Relaxed surfaces of SrAs2O6 (P-31m)

Miller indices refer to the conventional cell with roughly a = 4.8 Å, c = 5.4 Å. A slab's termination, or an adsorbate's site, needn't be the most stable one. Unless it was free, the lattice is the bulk crystal's, which may come from another functional.

A (10-11) slab (8 As, 24 O and 4 Sr atoms), relaxed in r2SCAN:
36
Lattice="4.8712 0 0 2.4356 6.9007 0 0 0 27.4856" pbc="T T F"
O 2.753 2.995 7.696
O 3.915 0.571 7.794
O 3.96 6.865 8.396
As 2.488 1.524 8.451
Sr 4.793 4.36 8.629
O 0.89 2.102 9.196
As 4.878 0.508 9.304
O 6.771 5.667 9.696
O 3.381 1.426 9.973
O 0.63 0.34 11.021
O 3.979 4.638 10.987
As 2.467 5.581 11.455
O 1.539 4.035 11.807
Sr 2.382 1.696 12.199
O 5.842 6.279 12.282
As 4.902 4.729 12.593
O 3.405 5.681 13.036
O 4.31 3.071 13.114
O 1.467 2.126 14.449
O 5.432 4.736 14.372
As 4.84 3.078 14.892
O 3.9 1.529 15.204
Sr 2.489 6.111 15.287
O 3.333 3.773 15.679
As 2.404 2.226 16.031
O 1.806 0.566 16.464
O 5.763 3.169 16.498
O 6.362 6.381 17.512
O 2.971 2.141 17.79
As 2.428 0.399 18.181
O 3.982 5.706 18.29
Sr 4.95 3.448 18.856
As 2.383 6.284 19.035
O 0.911 0.942 19.09
O 3.392 0.335 19.691
O 2.119 4.812 19.789

A (11-22) slab (12 As, 36 O and 6 Sr atoms), relaxed in r2SCAN:
54
Lattice="7.3179 0 0 0 8.4372 0 0 0 25.0177" pbc="T T F"
O 4.308 0 7.511
O 2.152 2.33 7.76
O 2.152 6.107 7.76
O 4.916 2.453 8.018
O 4.916 5.985 8.018
Sr 0.015 0 8.077
As 3.43 1.408 8.292
As 3.43 7.029 8.292
O 2.352 0 8.837
O 6.434 4.219 9.428
Sr 1.623 4.219 9.525
O 6.669 1.591 9.769
As 5.296 2.82 9.757
As 5.296 5.618 9.757
O 6.669 6.846 9.769
O 3.856 1.667 9.991
O 4.138 4.219 10.028
O 3.856 6.77 9.991
O 0.728 0 11.359
As 6.906 1.405 11.616
O 0.988 2.602 11.587
O 5.575 2.645 11.568
O 0.988 5.836 11.587
O 5.575 5.792 11.568
As 6.906 7.032 11.616
Sr 3.205 0 11.689
O 5.736 0 11.847
O 2.37 4.219 13.171
Sr 4.901 4.219 13.329
O 2.532 1.574 13.45
O 7.119 1.617 13.431
As 1.2 2.813 13.402
As 1.2 5.624 13.402
O 7.119 6.82 13.431
O 2.532 6.864 13.45
O 0.061 4.219 13.659
O 3.968 0 14.99
O 4.25 2.551 15.027
O 4.25 5.886 15.027
O 1.437 2.627 15.249
O 1.437 5.81 15.249
As 2.811 1.399 15.261
As 2.811 7.038 15.261
Sr 6.484 0 15.493
O 1.672 0 15.589
O 5.755 4.219 16.181
As 4.676 2.811 16.726
As 4.676 5.626 16.726
Sr 0.773 4.219 16.941
O 3.191 1.766 17
O 3.191 6.671 17
O 5.954 1.888 17.258
O 5.954 6.549 17.258
O 3.799 4.219 17.507

A (2-1-12) slab (12 As, 36 O and 6 Sr atoms), relaxed in r2SCAN:
54
Lattice="7.3179 0 0 0 8.4372 0 0 0 26.7207" pbc="T T F"
O 0.343 0 7.903
O 2.124 1.91 8.51
O 2.124 6.528 8.51
Sr 3.954 0 8.941
As 0.639 1.358 9.081
As 0.639 7.079 9.081
O 6.143 1.605 9.193
O 6.143 6.832 9.193
O 5.72 4.219 9.468
O 1.021 0 10.215
Sr 2.573 4.219 10.233
O 0.578 2.666 10.362
O 0.578 5.771 10.362
As 6.087 2.832 10.603
As 6.087 5.605 10.603
O 4.314 2.529 10.97
O 4.314 5.909 10.97
O 4.122 0 11.346
O 6.347 4.219 11.741
O 6.242 1.632 12.013
O 6.242 6.805 12.013
As 4.492 1.401 12.469
As 4.492 7.037 12.469
Sr 0.731 0 12.64
O 2.724 1.578 12.912
O 2.724 6.859 12.912
O 2.463 4.219 13.122
O 4.899 0 13.599
O 4.638 2.641 13.809
O 4.638 5.796 13.809
Sr 6.632 4.219 14.08
As 2.87 2.818 14.251
As 2.87 5.619 14.251
O 1.12 2.587 14.708
O 1.12 5.851 14.708
O 1.016 0 14.979
O 3.241 4.219 15.375
O 3.048 1.69 15.751
O 3.048 6.747 15.751
As 1.276 1.387 16.118
As 1.276 7.05 16.118
O 6.785 1.553 16.359
O 6.785 6.884 16.359
Sr 4.789 0 16.488
O 6.341 4.219 16.506
O 1.642 0 17.253
O 1.219 2.614 17.528
O 1.219 5.823 17.528
As 6.723 2.861 17.64
As 6.723 5.576 17.64
Sr 3.408 4.219 17.78
O 5.239 2.309 18.211
O 5.239 6.128 18.211
O 7.019 4.219 18.818

A (20-21) slab (12 As, 36 O and 6 Sr atoms), relaxed in r2SCAN:
54
Lattice="4.8712 0 0 2.4356 11.7085 0 0 0 27.0317" pbc="T T F"
O 1.066 0.645 7.362
O 2.702 8.534 7.921
O 3.697 2.499 8.059
As 4.834 1.355 8.348
Sr 4.543 10.156 8.464
O 3.853 6.268 8.812
As 2.431 7.392 9.111
O 6.62 11.655 9.261
O 1.471 5.908 9.548
O 5.705 8.186 9.634
O 0.673 1.877 9.917
Sr 2.608 3.641 10.19
As 4.831 6.711 10.256
O 3.331 7.809 10.576
O 3.939 11.123 10.697
As 4.874 0.445 10.922
O 4.297 5.192 11.152
O 3.389 1.393 11.419
O 6.392 10.801 11.705
O 5.445 7.088 11.949
As 4.884 11.692 12.198
O 0.952 1.01 12.357
O 1.511 4.581 12.646
Sr 2.387 8.637 12.672
As 4.879 5.612 12.869
O 4.304 10.236 13.157
O 3.369 6.503 13.44
O 3.938 4.22 13.591
O 3.003 0.487 13.875
As 2.427 5.111 14.163
Sr 4.92 2.086 14.359
O 5.796 6.142 14.385
O 6.355 9.712 14.675
As 4.858 10.739 14.834
O 1.861 3.635 15.083
O 3.351 11.631 15.327
O 3.918 9.33 15.612
O 3.009 5.531 15.88
As 2.432 10.278 16.109
O 5.804 11.308 16.334
O 3.976 2.914 16.455
As 2.476 4.012 16.775
Sr 4.699 7.082 16.842
O 6.634 8.846 17.115
O 1.602 2.536 17.397
O 5.836 4.815 17.483
O 3.123 10.777 17.771
As 4.876 3.331 17.921
O 3.453 4.454 18.22
Sr 2.764 0.567 18.567
As 2.473 9.368 18.684
O 3.61 8.224 18.973
O 4.605 2.189 19.111
O 6.241 10.078 19.669
